Relaxed structures: P-6m2 WN(0001) on Pm-3m PrMg(111)

4 cells of WN(0001) on 1 of PrMg(111), with [2-1-10] along [10-1]; the film is strained by −2.8% and −2.8% in the plane and +2.2% along its normal. The learned potential PET-MAD placed the film on the substrate, for up to three pairs of terminations. DFT then relaxed up to 6 Å on each side of the interface, with the rest of the substrate held and the rest of the film rigid, and the same atoms of each slab alone.

The interface (6 Mg, 16 N, 6 Pr and 16 W atoms), relaxed in r2SCAN+rVV10:
44
Lattice="5.5288 0 0 -2.7644 4.7881 0 0 0 38.4" pbc="T T F"
Pr 2.764 4.773 7.367
Mg 0 3.181 8.516
Pr 2.764 1.59 9.507
Mg 2.765 4.785 10.637
Pr -0.002 3.191 11.879
Mg 2.764 1.596 13.001
Pr 0 0 14.129
Mg 0.011 3.188 15.4
Pr 2.775 1.593 16.282
Mg -2.752 4.787 17.564
Pr 0.009 3.195 19.193
Mg 2.771 1.6 19.558
N 0.006 0.005 21.015
N 2.773 0.027 21.003
N 1.41 2.387 21.005
N 4.134 2.386 21.002
W 0.007 1.586 22.271
W 2.772 1.6 22.325
W -1.39 4.003 22.267
W 1.402 4.002 22.271
N 0.013 0.001 23.697
N -1.368 2.402 23.727
N 1.378 2.405 23.737
N 0.007 4.786 23.729
W -0.004 1.569 25.205
W 2.768 1.605 25.205
W -1.38 3.995 25.207
W 1.411 4.02 25.205
N 0.003 0.007 26.671
N 2.767 0.007 26.671
N -1.379 2.401 26.671
N 1.385 2.401 26.671
W 0.004 1.606 28.149
W 2.768 1.606 28.149
W -1.378 4 28.149
W 1.386 4 28.149
N 0.003 0.011 29.565
N 2.768 0.011 29.565
N -1.379 2.405 29.565
N 1.385 2.405 29.565
W 0.001 1.61 31.016
W 2.766 1.61 31.016
W -1.381 4.004 31.016
W 1.384 4.004 31.016

The strained slab of P-6m2 WN(0001) alone (16 N and 16 W atoms), relaxed in r2SCAN+rVV10:
32
Lattice="5.5288 0 0 -2.7644 4.7881 0 0 0 23.04" pbc="T T F"
N 0.01 0 6.558
N 2.775 0 6.558
N -1.372 2.394 6.558
N 1.393 2.394 6.558
W 0.01 1.596 7.724
W 2.775 1.596 7.724
W -1.372 3.99 7.724
W 1.393 3.99 7.724
N 0.009 0.001 9.247
N 2.773 0.001 9.247
N -1.373 2.395 9.247
N 1.391 2.395 9.247
W 0.01 1.596 10.662
W 2.775 1.596 10.662
W -1.372 3.99 10.662
W 1.392 3.99 10.662
N 0.001 0.005 12.123
N 2.766 0.005 12.123
N -1.381 2.399 12.123
N 1.384 2.399 12.123
W 0.002 1.604 13.601
W 2.766 1.604 13.601
W -1.38 3.998 13.601
W 1.384 3.998 13.601
N 0.002 0.009 15.017
N 2.766 0.009 15.017
N -1.381 2.403 15.017
N 1.384 2.403 15.017
W 0 1.607 16.468
W 2.764 1.607 16.468
W -1.382 4.001 16.468
W 1.382 4.001 16.468

The interface (6 Mg, 16 N, 6 Pr and 16 W atoms), relaxed in r2SCAN+rVV10:
44
Lattice="5.5288 0 0 -2.7644 4.7881 0 0 0 38.4" pbc="T T F"
Mg 0.002 3.179 7.013
Pr 2.764 1.582 7.934
Mg 2.763 4.775 8.852
Pr -0.004 3.187 10.179
Mg 2.764 1.593 11.309
Pr 0 0 12.447
Mg 0 3.192 13.576
Pr 2.769 1.593 14.661
Mg -2.761 4.786 15.967
Pr 0.008 3.187 16.882
Mg 2.77 1.592 17.901
Pr 2.764 4.787 19.683
N -0.004 1.611 21.368
N 2.76 1.597 21.391
N -1.374 3.984 21.369
N 1.366 3.984 21.368
W 1.388 0.806 22.632
W 4.131 0.806 22.63
W -0.005 3.194 22.608
W 2.76 3.181 22.632
N -0.006 1.6 24.07
N 2.759 1.598 24.087
N -1.385 3.991 24.072
N 1.375 3.992 24.069
W 1.372 0.797 25.547
W 4.146 0.797 25.547
W -0.001 3.191 25.535
W 2.759 3.199 25.547
N -0.011 1.602 27.003
N 2.753 1.602 27.003
N -1.394 3.996 27.003
N 1.371 3.996 27.003
W 1.371 0.806 28.481
W 4.136 0.806 28.481
W -0.011 3.201 28.481
W 2.754 3.201 28.481
N -0.011 1.605 29.897
N 2.753 1.605 29.897
N -1.394 4 29.897
N 1.371 4 29.897
W 1.369 0.81 31.348
W 4.134 0.81 31.348
W -0.013 3.204 31.348
W 2.751 3.204 31.348

The interface (6 Mg, 16 N, 6 Pr and 16 W atoms), relaxed in r2SCAN+rVV10:
44
Lattice="5.5288 0 0 -2.7644 4.7881 0 0 0 38.4" pbc="T T F"
Mg 0.002 3.179 7.253
Pr 2.764 1.582 8.174
Mg 2.763 4.775 9.092
Pr -0.004 3.187 10.42
Mg 2.764 1.593 11.55
Pr 0 0 12.688
Mg 0 3.192 13.816
Pr 2.763 1.597 15.087
Mg 5.52 0.005 15.763
Pr -0.024 3.204 17.848
Mg 2.735 1.612 18.71
Pr 5.482 0.025 18.75
W -1.377 2.399 21.133
W -0.003 4.779 21.133
W 1.389 2.388 21.175
W -2.759 4.783 21.442
N 1.426 0.823 22.741
N 4.104 0.821 22.735
N 2.763 3.139 22.741
N -0.008 3.195 22.701
W -1.363 2.394 24.144
W 0.008 4.769 24.144
W 5.524 0.001 24.189
W 1.356 2.408 24.161
N 1.383 0.797 25.626
N 4.149 0.795 25.634
N -0.003 3.192 25.641
N 2.764 3.189 25.625
W -1.377 2.389 27.091
W 1.387 2.389 27.091
W -2.759 4.783 27.091
W 0.005 4.783 27.091
N 1.387 0.795 28.497
N 4.151 0.795 28.497
N 0.005 3.188 28.497
N 2.769 3.188 28.497
W -1.378 2.393 30.019
W 1.387 2.393 30.019
W -2.76 4.787 30.019
W 0.005 4.787 30.019
N 1.387 0.797 31.186
N 4.151 0.797 31.186
N 0.005 3.191 31.186
N 2.769 3.191 31.186

The strained slab of P-6m2 WN(0001) alone (16 N and 16 W atoms), relaxed in r2SCAN+rVV10:
32
Lattice="5.5288 0 0 -2.7644 4.7881 0 0 0 23.04" pbc="T T F"
W 2.719 0.019 6.529
W 5.484 0.019 6.529
W 1.337 2.413 6.529
W 4.101 2.413 6.529
N 1.331 0.82 7.995
N 4.096 0.82 7.995
N -0.051 3.214 7.995
N 2.714 3.214 7.995
W 2.724 0.016 9.438
W 5.488 0.016 9.438
W 1.341 2.41 9.438
W 4.106 2.41 9.438
N 1.348 0.81 10.911
N 4.112 0.81 10.91
N -0.034 3.204 10.911
N 2.73 3.204 10.91
W 2.741 0.006 12.374
W 5.505 0.006 12.374
W 1.359 2.4 12.374
W 4.123 2.4 12.374
N 1.358 0.806 13.779
N 4.123 0.806 13.779
N -0.024 3.2 13.779
N 2.74 3.2 13.779
W 2.74 0.01 15.302
W 5.505 0.01 15.302
W 1.358 2.404 15.302
W 4.123 2.404 15.302
N 1.358 0.808 16.468
N 4.123 0.808 16.468
N -0.024 3.202 16.468
N 2.74 3.202 16.468
